Relaxed structures from a DFT study of EtOH adsorbed on β-Si3N4(0001) with 6.0 F and 6.0 NH per nm²

They can include metastable forms and reference structures, such as a clean host or a free molecule. Learned potentials proposed many of the starting structures, and made any amorphous part.

A slab (C2F9H33N60OSi45), relaxed in r2SCAN+rVV10 with the first 60 atoms held:
150
Lattice="13.1581 0 0 -6.5791 11.3953 0 0 0 29" pbc="T T F"
H 10.907 0.976 5
H 6.859 1.361 5
H 1.971 1.461 5
H 4.328 4.775 5
H 0.28 5.159 5
H 8.55 5.26 5
H -2.251 8.573 5
H 6.859 8.957 5
H 1.971 9.058 5
H 4.546 1.866 5.36
H -0.657 2.727 5.36
H 9.268 3.005 5.359
H -2.033 5.664 5.36
H 5.922 6.525 5.36
H 2.689 6.803 5.359
H 4.546 9.463 5.36
H -0.657 10.323 5.36
H -3.89 10.602 5.359
N 8.772 0 6.197
Si 10.487 0.212 6.197
Si 7.731 1.379 6.197
Si 1.52 2.207 6.197
N -0.203 2.392 6.197
N 4.609 2.426 6.197
N 8.752 2.779 6.197
N 2.193 3.798 6.197
Si 3.908 4.011 6.197
Si 1.152 5.177 6.197
Si 8.099 6.006 6.197
N -1.97 6.225 6.197
N 6.376 6.191 6.197
N 2.173 6.577 6.197
N -4.386 7.597 6.197
Si -2.672 7.809 6.197
Si 7.731 8.975 6.197
Si 1.52 9.804 6.197
N -0.203 9.989 6.197
N 4.609 10.023 6.197
N -4.406 10.375 6.197
N 4.386 0 7.649
N 10.985 1.02 7.649
N 1.97 1.372 7.649
N 6.782 1.406 7.649
Si 5.059 1.591 7.649
Si -1.152 2.42 7.649
Si 9.251 3.586 7.649
N -2.193 3.799 7.649
N 4.406 4.818 7.649
N 0.203 5.205 7.649
N 8.549 5.171 7.649
Si -1.52 5.389 7.649
Si 5.427 6.218 7.649
Si 2.672 7.384 7.649
N 4.386 7.597 7.649
N -2.173 8.617 7.649
N 1.97 8.969 7.649
N 6.782 9.003 7.649
Si 5.059 9.188 7.649
Si -1.152 10.017 7.649
Si -3.908 11.183 7.649
Si 10.487 0.2 9.092
Si 7.738 1.386 9.093
Si 1.51 2.21 9.093
N -0.218 2.385 9.103
N 4.623 2.417 9.1
N 8.755 2.794 9.102
N 2.194 3.798 9.105
Si 3.911 3.999 9.094
Si 1.162 5.184 9.092
Si 8.088 6.012 9.092
N -1.958 6.215 9.102
N 6.359 6.187 9.106
N 2.178 6.594 9.106
N -4.385 7.599 9.107
Si -2.668 7.8 9.094
Si 7.738 8.985 9.094
Si 1.506 9.806 9.095
N -0.22 9.981 9.102
N 4.62 10.011 9.106
N -4.404 10.392 9.103
N 2.191 11.394 9.106
N 10.948 1.024 10.537
N 1.987 1.397 10.54
N 6.794 1.385 10.539
N 4.378 4.816 10.543
N 0.216 5.17 10.535
N 8.572 5.199 10.536
N -2.197 8.618 10.545
N 1.975 8.994 10.546
N 6.798 8.979 10.544
N 4.386 0.001 10.646
Si 5.075 1.587 10.565
Si -1.166 2.403 10.566
Si 9.245 3.606 10.565
Si -1.5 5.379 10.562
Si 5.414 6.203 10.573
Si 2.661 7.404 10.575
Si 5.079 9.187 10.574
Si -1.163 10.008 10.571
Si -3.912 11.2 10.569
N 10.965 3.795 10.659
N 4.384 7.598 10.675
N -0.15 2.359 11.942
N 4.591 2.475 11.946
N 8.7 2.751 11.942
N 6.437 6.155 11.947
N -1.974 6.276 11.938
N 2.109 6.541 11.948
N 4.607 10.096 11.947
Si 10.46 0.229 11.982
Si 7.731 1.366 11.983
Si 1.535 2.217 11.983
Si 3.885 4.013 11.985
Si 1.149 5.147 11.981
Si 8.124 6.019 11.981
Si -2.689 7.806 11.977
Si 7.741 8.962 11.986
Si 1.526 9.826 11.988
N -0.158 9.993 11.956
N -4.444 10.344 11.952
N 8.767 0.007 12.14
N 2.19 3.796 12.136
N -4.383 7.599 12.135
H 4.504 1.883 12.765
H -0.619 2.589 12.809
H 9.139 3.038 12.807
H -1.941 5.754 12.804
H 5.972 6.401 12.812
H 2.549 6.825 12.814
H 4.622 9.568 12.811
H -0.608 10.432 12.76
H -3.953 10.636 12.795
F 10.924 1.07 13.257
F 2.008 1.411 13.272
F 6.794 1.372 13.271
F 4.348 4.853 13.26
F 0.189 5.129 13.256
F 8.62 5.202 13.258
F -2.207 8.573 13.296
F 6.782 8.936 13.261
F 2.031 9.003 13.258
O -2.192 11.166 14.048
H -2.24 10.238 14.306
H 4.614 1.592 14.903
C 4.44 0.568 15.238
H 6.512 0.173 15.662
H 3.466 0.546 15.739
C 5.547 0.123 16.167
H -1.197 10.491 16.505
H 5.584 0.761 17.052

A slab (C2F9H33N60OSi45), relaxed in r2SCAN+rVV10 with the first 60 atoms held:
150
Lattice="13.1581 0 0 -6.5791 11.3953 0 0 0 29" pbc="T T F"
H 10.907 0.976 5
H 6.859 1.361 5
H 1.971 1.461 5
H 4.328 4.775 5
H 0.28 5.159 5
H 8.55 5.26 5
H -2.251 8.573 5
H 6.859 8.957 5
H 1.971 9.058 5
H 4.546 1.866 5.36
H -0.657 2.727 5.36
H 9.268 3.005 5.359
H -2.033 5.664 5.36
H 5.922 6.525 5.36
H 2.689 6.803 5.359
H 4.546 9.463 5.36
H -0.657 10.323 5.36
H -3.89 10.602 5.359
N 8.772 0 6.197
Si 10.487 0.212 6.197
Si 7.731 1.379 6.197
Si 1.52 2.207 6.197
N -0.203 2.392 6.197
N 4.609 2.426 6.197
N 8.752 2.779 6.197
N 2.193 3.798 6.197
Si 3.908 4.011 6.197
Si 1.152 5.177 6.197
Si 8.099 6.006 6.197
N -1.97 6.225 6.197
N 6.376 6.191 6.197
N 2.173 6.577 6.197
N -4.386 7.597 6.197
Si -2.672 7.809 6.197
Si 7.731 8.975 6.197
Si 1.52 9.804 6.197
N -0.203 9.989 6.197
N 4.609 10.023 6.197
N -4.406 10.375 6.197
N 4.386 0 7.649
N 10.985 1.02 7.649
N 1.97 1.372 7.649
N 6.782 1.406 7.649
Si 5.059 1.591 7.649
Si -1.152 2.42 7.649
Si 9.251 3.586 7.649
N -2.193 3.799 7.649
N 4.406 4.818 7.649
N 0.203 5.205 7.649
N 8.549 5.171 7.649
Si -1.52 5.389 7.649
Si 5.427 6.218 7.649
Si 2.672 7.384 7.649
N 4.386 7.597 7.649
N -2.173 8.617 7.649
N 1.97 8.969 7.649
N 6.782 9.003 7.649
Si 5.059 9.188 7.649
Si -1.152 10.017 7.649
Si -3.908 11.183 7.649
N 8.769 0.001 9.106
Si 10.487 0.2 9.092
Si 7.736 1.387 9.093
Si 1.509 2.21 9.093
N -0.219 2.386 9.102
N 4.624 2.416 9.102
N 8.753 2.795 9.102
N 2.195 3.797 9.105
Si 3.912 3.998 9.094
Si 1.162 5.184 9.092
Si 8.088 6.012 9.092
N -1.959 6.215 9.101
N 6.359 6.186 9.106
N 2.179 6.593 9.106
N -4.387 7.599 9.105
Si -2.67 7.8 9.093
Si 7.739 8.986 9.095
Si 1.508 9.807 9.094
N -0.219 9.984 9.105
N 4.621 10.011 9.106
N -4.405 10.393 9.102
N 10.947 1.025 10.536
N 1.982 1.394 10.54
N 6.791 1.385 10.543
N 4.383 4.812 10.545
N 0.216 5.172 10.535
N 8.571 5.199 10.536
N -2.203 8.619 10.539
N 1.988 8.997 10.542
N 6.8 8.983 10.546
N 4.384 0 10.65
Si 5.07 1.586 10.57
Si -1.168 2.405 10.564
Si 9.246 3.608 10.563
Si -1.5 5.383 10.562
Si 5.417 6.2 10.575
Si 2.664 7.404 10.573
Si 5.081 9.185 10.574
Si -1.166 10.004 10.57
Si -3.914 11.199 10.569
N -2.193 3.798 10.656
N 4.388 7.596 10.675
N -0.156 2.362 11.941
N 8.704 2.749 11.939
N 6.44 6.154 11.948
N -1.973 6.28 11.937
N 2.11 6.543 11.946
N 4.609 10.095 11.948
Si 10.462 0.227 11.981
Si 7.74 1.363 11.976
Si 1.528 2.22 11.981
N 4.576 2.465 11.955
Si 3.883 4.01 11.985
Si 1.148 5.15 11.981
Si 8.126 6.019 11.982
Si -2.686 7.812 11.981
Si 7.743 8.959 11.989
Si 1.529 9.818 11.986
N -0.156 9.966 11.953
N -4.436 10.338 11.952
N 8.767 0.001 12.134
N 2.187 3.797 12.134
N -4.381 7.598 12.14
H 4.382 1.855 12.747
H -0.624 2.6 12.807
H 9.142 3.037 12.805
H -1.933 5.762 12.806
H 5.974 6.4 12.813
H 2.557 6.82 12.811
H 4.635 9.571 12.814
H -0.657 10.174 12.813
H -3.885 10.563 12.777
F 10.92 1.067 13.257
F 1.995 1.417 13.272
F 6.826 1.39 13.291
F 4.344 4.859 13.256
F 0.189 5.132 13.255
F 8.622 5.196 13.256
F -2.201 8.61 13.268
F 6.78 8.936 13.261
F 2.028 9.002 13.262
O 4.533 0.094 14.117
H 5.375 0.563 14.135
H -4.574 10.979 14.89
H -3.545 9.549 15.136
C 4.034 0.03 15.464
C -3.775 10.552 15.497
H 3.794 1.041 15.813
H -1.769 11.013 16.119
H -4.143 10.47 16.521
